Relaxed point defects in BeCd3Te4 (I-42m)

Each is one defect in a periodic cell, named by the atoms that it adds and removes. Nearby atoms may have rearranged, and its site needn't be the most stable one. Unless it was free, the lattice is the bulk crystal's, which may come from another functional.

One interstitial H atom (Be6Cd18HTe24, charge +1), loosely relaxed in r2SCAN+rVV10:
49
Lattice="3.152 -9.4561 -6.2496 3.152 9.4561 -6.2496 9.4561 -3.152 6.2496" pbc="T T T"
Cd 6.324 -3.202 -9.435
Te 8.272 1.981 -7.907
Te 4.458 -1.834 -7.823
Te 8.034 -4.592 -7.727
Te 10.858 -1.749 -7.691
Te 4.574 4.58 -7.683
H 7.27 1.024 -6.938
Cd 6.295 -6.323 -6.314
Be 9.435 -3.182 -6.306
Cd 12.587 -0.014 -6.28
Cd 5.871 -0.423 -5.931
Te 8.043 -8.032 -4.872
Te 4.584 -4.552 -4.891
Te 10.855 -4.578 -4.876
Te 14.335 -1.744 -4.856
Te 4.549 8.031 -4.855
Te 8.06 -1.736 -4.846
Te 10.889 1.745 -4.841
Te 4.555 1.75 -4.828
Te 8.048 4.586 -4.841
Cd 6.374 -9.553 -3.234
Cd 9.471 -6.315 -3.168
Cd 3.051 -6.207 -3.244
Cd 12.558 -3.124 -3.197
Cd 6.296 -3.157 -3.144
Cd 3.116 -0.015 -3.131
Cd 9.448 0.044 -3.145
Cd 6.347 3.141 -3.146
Te 11.156 -7.767 -1.47
Te 7.775 -4.845 -1.469
Te 4.888 -1.412 -1.465
Te 11.189 -1.405 -1.482
Te 1.396 1.416 -1.463
Te 11.195 4.886 -1.451
Te 7.721 1.411 -1.44
Be 12.553 -6.347 -0.055
Be 12.596 -0.007 -0.054
Be 6.411 -6.194 0.036
Cd 3.166 -3.138 -0.027
Cd 9.487 -3.112 -0.008
Be 6.306 -0.008 -0.024
Cd 9.465 3.15 -0.039
Te 11.192 -4.895 1.385
Te 7.71 -1.425 1.399
Te 11.186 1.393 1.379
Cd 9.468 -6.29 3.108
Cd 6.315 -3.146 3.119
Cd 9.448 -0.007 3.076
Be 9.455 -3.148 6.219

One interstitial H atom (Be12Cd36HTe48, charge -1), relaxed in r2SCAN+rVV10:
97
Lattice="-9.4561 -9.4561 -6.2496 9.4561 -9.4561 -6.2496 6.3041 -6.3041 12.4992" pbc="T T T"
Cd 0.029 -15.791 -9.408
Te -1.732 -14.337 -7.805
Te 1.753 -17.177 -7.679
Te 4.574 -14.349 -7.692
Cd 0.004 -18.91 -6.261
Cd -6.307 -12.598 -6.276
Cd 6.301 -12.609 -6.254
Be 3.141 -9.469 -6.259
Be 3.176 -15.764 -6.247
Cd -0.095 -12.701 -6.198
Be -2.317 -14.92 -5.489
Te 4.58 -17.185 -4.812
Te 1.773 -14.367 -4.821
Te 8.045 -14.338 -4.823
Te 4.57 -10.881 -4.843
Te -1.763 -10.829 -4.826
Te 8.024 -8.067 -4.819
Te -4.586 -8.028 -4.828
Te 1.727 -8.042 -4.845
H -1.504 -14.106 -4.725
Cd 3.148 -18.916 -3.119
Cd 0.018 -15.781 -3.123
Cd 6.306 -15.749 -3.126
Cd -3.162 -12.597 -3.132
Cd 3.151 -12.606 -3.145
Cd 9.449 -12.597 -3.118
Cd -6.3 -9.468 -3.123
Cd 0 -9.457 -3.145
Cd 6.204 -9.408 -3.088
Cd 3.2 -6.411 -3.089
Cd -3.148 -6.309 -3.131
Te 1.388 -11.219 -1.451
Te 1.428 -4.903 -1.454
Te 4.889 -20.339 -1.427
Te 1.443 -17.501 -1.396
Te 7.727 -17.496 -1.441
Te -1.418 -14.029 -1.427
Te 4.895 -14.008 -1.434
Te -4.888 -11.176 -1.4
Te 7.71 -11.175 -1.445
Te -1.408 -7.717 -1.432
Te 4.944 -7.666 -1.359
Cd 3.178 -9.424 -0.17
Be 6.31 -18.913 -0.011
Cd -3.144 -15.752 -0.015
Cd 9.452 -15.753 0.003
Cd 3.17 -15.747 0.002
Be -0.012 -12.624 -0.004
Be 6.312 -12.594 0.001
Be 12.603 -12.605 0.005
Cd -3.139 -9.453 0.004
Be 0.011 -6.296 -0.003
Te 7.734 -20.322 1.416
Te 4.91 -17.485 1.419
Te 11.177 -17.505 1.437
Te 1.419 -14.019 1.429
Te 7.711 -14.029 1.436
Te -1.408 -11.195 1.431
Te 4.871 -11.167 1.386
Te 11.185 -11.198 1.436
Te 1.435 -7.734 1.391
Te 4.845 -4.848 1.443
Te 1.414 -1.414 1.421
Te 7.754 -7.757 1.451
Cd 3.126 -18.881 3.083
Cd -0.008 -15.761 3.106
Cd 12.598 -15.761 3.123
Cd -3.153 -12.609 3.115
Cd 3.172 -12.586 3.095
Cd 9.446 -12.612 3.128
Cd 6.277 -9.457 3.111
Cd 0.017 -9.438 3.1
Cd 3.148 -6.319 3.109
Cd 9.427 -18.894 3.155
Cd 6.328 -15.785 3.155
Te 1.734 -17.157 4.807
Te -1.743 -14.349 4.811
Te 4.56 -14.334 4.798
Te 10.867 -14.345 4.82
Te 1.738 -10.869 4.805
Te 8.029 -10.866 4.809
Te 4.558 -8.038 4.825
Te 1.737 -4.569 4.816
Te 8.012 -17.206 4.87
Be 15.75 -15.76 6.246
Be 3.145 -15.733 6.241
Cd -0.003 -12.6 6.23
Cd 6.302 -12.614 6.239
Be 3.143 -9.455 6.249
Be 9.461 -9.469 6.247
Cd 12.601 -12.612 6.267
Te 4.566 -10.873 7.672
Te 10.844 -10.894 7.687
Te 8.036 -8.048 7.668
Te 4.564 -4.573 7.677
Cd 6.31 -9.466 9.373
Te 4.888 -7.723 11.057

One interstitial H atom (Be12Cd36HTe48, atomic moments summing to 0.6 μB), relaxed in r2SCAN+rVV10:
97
Lattice="-9.4561 -9.4561 -6.2496 9.4561 -9.4561 -6.2496 6.3041 -6.3041 12.4992" pbc="T T T"
Cd -0.153 -15.716 -9.515
Te 1.352 -17.556 -8.056
Te -1.735 -14.335 -7.667
Te 4.629 -14.283 -7.656
H 2.55 -16.417 -6.822
Be 3.15 -9.464 -6.253
Be -3.145 -15.765 -6.244
Cd 0.031 -12.617 -6.249
Cd 6.352 -12.554 -6.247
Be 3.376 -15.56 -6.022
Te 7.96 -8.07 -4.922
Te 1.735 -20.639 -4.813
Te -1.731 -17.176 -4.807
Te 8.04 -14.347 -4.825
Te -1.735 -10.888 -4.834
Te 4.566 -10.87 -4.816
Te 1.735 -8.051 -4.833
Te -4.555 -8.042 -4.824
Te 4.648 -17.163 -4.733
Te 1.757 -14.287 -4.745
Cd -6.276 -9.598 -3.276
Cd 3.145 -18.895 -3.12
Cd 0.011 -15.759 -3.116
Cd 6.372 -15.744 -3.055
Cd -3.154 -12.601 -3.119
Cd 9.458 -12.611 -3.129
Cd 3.154 -12.547 -3.064
Cd -0.006 -9.466 -3.145
Cd 6.304 -9.446 -3.127
Cd -3.157 -6.305 -3.106
Cd 3.16 -6.33 -3.14
Te 7.635 -11.273 -1.461
Te 1.399 -4.931 -1.468
Te 4.887 -20.32 -1.434
Te 1.4 -17.509 -1.42
Te 7.757 -17.509 -1.395
Te 4.852 -14.052 -1.413
Te -1.42 -14.026 -1.428
Te -4.892 -11.186 -1.43
Te 1.399 -11.157 -1.395
Te -1.414 -7.731 -1.438
Te 4.897 -7.721 -1.424
Cd 3.162 -3.212 -0.068
Be 6.31 -18.913 0
Cd 3.124 -15.777 0.011
Cd 9.469 -15.756 0.024
Be -0.013 -12.604 0.005
Be 6.255 -12.648 0.009
Be 12.597 -12.601 -0.001
Cd 9.318 -9.59 0.038
Cd -3.16 -9.435 -0.004
Cd 3.157 -9.442 0.022
Be -0.007 -6.315 -0.003
Te 1.386 -1.504 1.322
Te 7.728 -20.328 1.427
Te 4.886 -17.504 1.425
Te 11.191 -17.513 1.433
Te 1.405 -14.022 1.432
Te 7.709 -14.025 1.428
Te -1.434 -11.191 1.423
Te 4.886 -11.194 1.44
Te 1.41 -7.712 1.439
Te 4.892 -4.89 1.427
Cd 3.156 -18.91 3.128
Cd 9.457 -18.918 3.141
Cd -0.007 -15.764 3.121
Cd 6.297 -15.766 3.117
Cd 12.591 -15.755 3.109
Cd -3.16 -12.605 3.121
Cd 3.146 -12.613 3.127
Cd 9.438 -12.601 3.119
Cd -0.008 -9.467 3.113
Cd 6.296 -9.448 3.135
Cd 3.148 -6.295 3.127
Te 1.733 -17.177 4.812
Te 8.035 -17.174 4.814
Te 4.567 -14.35 4.813
Te 10.837 -14.356 4.791
Te -1.737 -14.339 4.81
Te 1.726 -10.879 4.816
Te 8.032 -10.872 4.825
Te 4.553 -8.038 4.822
Te 1.729 -4.559 4.824
Be 3.159 -15.767 6.243
Cd 0 -12.621 6.246
Cd 6.298 -12.614 6.248
Cd 12.559 -12.59 6.188
Be 3.143 -9.464 6.244
Cd 6.292 -6.299 6.248
Be 9.444 -9.461 6.257
Te 4.551 -10.889 7.667
Te 10.869 -10.87 7.684
Te 8.031 -8.039 7.674
Te 4.557 -4.559 7.676
Cd 6.3 -9.479 9.35
Te 4.898 -7.709 11.016
Be 6.296 -6.313 12.452
